Relaxed structures: CsIrS2

In CsIrS2, every Cs atom was replaced by K, Rb or Tl. Each began in the structure of CsIrS2, and the atoms and the lattice relaxed within its symmetry.

CsIrS2 (P63/mmc), relaxed in r2SCAN (our DFT code):
{"group": "P6_3/mmc", "cell": {"a": 3.761, "c": 14.599}, "sites": [["Cs", "2c", "1/3", "2/3", 0.25], ["Ir", "2a", 0, 0, 0], ["S", "4f", "1/3", "2/3", 0.5743]]}

CsIrS2 (P63/mmc), relaxed in PBEsol (our DFT code):
{"group": "P6_3/mmc", "cell": {"a": 3.749, "c": 14.142}, "sites": [["Cs", "2c", "1/3", "2/3", 0.25], ["Ir", "2a", 0, 0, 0], ["S", "4f", "1/3", "2/3", 0.5741]]}

CsIrS2 (P63/mmc), relaxed in BEEF-vdW (VASP):
{"group": "P6_3/mmc", "cell": {"a": 3.811, "c": 14.664}, "sites": [["Cs", "2c", "1/3", "2/3", 0.25], ["Ir", "2a", 0, 0, 0], ["S", "4f", "1/3", "2/3", 0.5741]]}

CsIrS2 (P63/mmc), relaxed in SCAN (VASP):
{"group": "P6_3/mmc", "cell": {"a": 3.741, "c": 14.583}, "sites": [["Cs", "2c", "1/3", "2/3", 0.25], ["Ir", "2a", 0, 0, 0], ["S", "4f", "1/3", "2/3", 0.5734]]}

CsIrS2 (P63/mmc), relaxed in HISS (our DFT code):
{"group": "P6_3/mmc", "cell": {"a": 3.722, "c": 14.623}, "sites": [["Cs", "2c", "1/3", "2/3", 0.25], ["Ir", "2a", 0, 0, 0], ["S", "4f", "1/3", "2/3", 0.5747]]}

CsIrS2 (P63/mmc), relaxed in HSE06 (our DFT code):
{"group": "P6_3/mmc", "cell": {"a": 3.745, "c": 14.565}, "sites": [["Cs", "2c", "1/3", "2/3", 0.25], ["Ir", "2a", 0, 0, 0], ["S", "4f", "1/3", "2/3", 0.574]]}

CsIrS2 (P63/mmc), relaxed in LDA (SIESTA):
{"group": "P6_3/mmc", "cell": {"a": 3.726, "c": 13.939}, "sites": [["Cs", "2c", "1/3", "2/3", 0.25], ["Ir", "2a", 0, 0, 0], ["S", "4f", "1/3", "2/3", 0.5759]]}

KIrS2 (P63/mmc), relaxed in PBEsol (our DFT code):
{"group": "P6_3/mmc", "cell": {"a": 3.698, "c": 13.183}, "sites": [["Ir", "2a", 0, 0, 0], ["K", "2c", "1/3", "2/3", 0.25], ["S", "4f", "1/3", "2/3", 0.5822]]}

KIrS2 (P63/mmc), relaxed in SCAN (VASP):
{"group": "P6_3/mmc", "cell": {"a": 3.684, "c": 13.392}, "sites": [["Ir", "2a", 0, 0, 0], ["K", "2c", "1/3", "2/3", 0.25], ["S", "4f", "1/3", "2/3", 0.5827]]}

KIrS2 (P63/mmc), relaxed in HSE06 (our DFT code):
{"group": "P6_3/mmc", "cell": {"a": 3.688, "c": 13.538}, "sites": [["Ir", "2a", 0, 0, 0], ["K", "2c", "1/3", "2/3", 0.25], ["S", "4f", "1/3", "2/3", 0.5823]]}

RbIrS2 (P63/mmc), relaxed in PBEsol (our DFT code):
{"group": "P6_3/mmc", "cell": {"a": 3.72, "c": 13.647}, "sites": [["Ir", "2a", 0, 0, 0], ["Rb", "2c", "1/3", "2/3", 0.25], ["S", "4f", "1/3", "2/3", 0.5783]]}

RbIrS2 (P63/mmc), relaxed in SCAN (VASP):
{"group": "P6_3/mmc", "cell": {"a": 3.705, "c": 13.981}, "sites": [["Ir", "2a", 0, 0, 0], ["Rb", "2c", "1/3", "2/3", 0.25], ["S", "4f", "1/3", "2/3", 0.5781]]}

RbIrS2 (P63/mmc), relaxed in HSE06 (our DFT code):
{"group": "P6_3/mmc", "cell": {"a": 3.712, "c": 14.028}, "sites": [["Ir", "2a", 0, 0, 0], ["Rb", "2c", "1/3", "2/3", 0.25], ["S", "4f", "1/3", "2/3", 0.5783]]}

TlIrS2 (P63/mmc), relaxed in PBEsol (our DFT code):
{"group": "P6_3/mmc", "cell": {"a": 3.64, "c": 13.818}, "sites": [["Ir", "2a", 0, 0, 0], ["S", "4f", "1/3", "2/3", 0.5809], ["Tl", "2c", "1/3", "2/3", 0.25]]}

TlIrS2 (P63/mmc), relaxed in BEEF-vdW (VASP):
{"group": "P6_3/mmc", "cell": {"a": 3.691, "c": 14.513}, "sites": [["Ir", "2a", 0, 0, 0], ["S", "4f", "1/3", "2/3", 0.5794], ["Tl", "2c", "1/3", "2/3", 0.25]]}

TlIrS2 (P63/mmc), relaxed in SCAN (VASP):
{"group": "P6_3/mmc", "cell": {"a": 3.633, "c": 14.165}, "sites": [["Ir", "2a", 0, 0, 0], ["S", "4f", "1/3", "2/3", 0.5798], ["Tl", "2c", "1/3", "2/3", 0.25]]}

TlIrS2 (P63/mmc), relaxed in HISS (our DFT code):
{"group": "P6_3/mmc", "cell": {"a": 3.639, "c": 14.115}, "sites": [["Ir", "2a", 0, 0, 0], ["S", "4f", "1/3", "2/3", 0.5806], ["Tl", "2c", "1/3", "2/3", 0.25]]}

TlIrS2 (P63/mmc), relaxed in HSE06 (our DFT code):
{"group": "P6_3/mmc", "cell": {"a": 3.656, "c": 14.087}, "sites": [["Ir", "2a", 0, 0, 0], ["S", "4f", "1/3", "2/3", 0.58], ["Tl", "2c", "1/3", "2/3", 0.25]]}

TlIrS2 (P63/mmc), relaxed in LDA (SIESTA):
{"group": "P6_3/mmc", "cell": {"a": 3.605, "c": 13.799}, "sites": [["Ir", "2a", 0, 0, 0], ["S", "4f", "1/3", "2/3", 0.5827], ["Tl", "2c", "1/3", "2/3", 0.25]]}

TlIrS2 (P63/mmc), held on the lattice of CsIrS2, relaxed in r2SCAN (our DFT code):
{"group": "P6_3/mmc", "cell": {"a": 3.761, "c": 14.6}, "sites": [["Ir", "2a", 0, 0, 0], ["S", "4f", "1/3", "2/3", 0.5763], ["Tl", "2c", "1/3", "2/3", 0.25]]}

TlIrS2 (P63/mmc), held on the lattice of CsIrS2, relaxed in PBEsol (our DFT code):
{"group": "P6_3/mmc", "cell": {"a": 3.749, "c": 14.142}, "sites": [["Ir", "2a", 0, 0, 0], ["S", "4f", "1/3", "2/3", 0.5761], ["Tl", "2c", "1/3", "2/3", 0.25]]}

TlIrS2 (P63/mmc), held on the lattice of CsIrS2, relaxed in SCAN (VASP):
{"group": "P6_3/mmc", "cell": {"a": 3.741, "c": 14.581}, "sites": [["Ir", "2a", 0, 0, 0], ["S", "4f", "1/3", "2/3", 0.5756], ["Tl", "2c", "1/3", "2/3", 0.25]]}

TlIrS2 (P63/mmc), held on the lattice of CsIrS2, relaxed in HSE06 (our DFT code):
{"group": "P6_3/mmc", "cell": {"a": 3.745, "c": 14.565}, "sites": [["Ir", "2a", 0, 0, 0], ["S", "4f", "1/3", "2/3", 0.5758], ["Tl", "2c", "1/3", "2/3", 0.25]]}
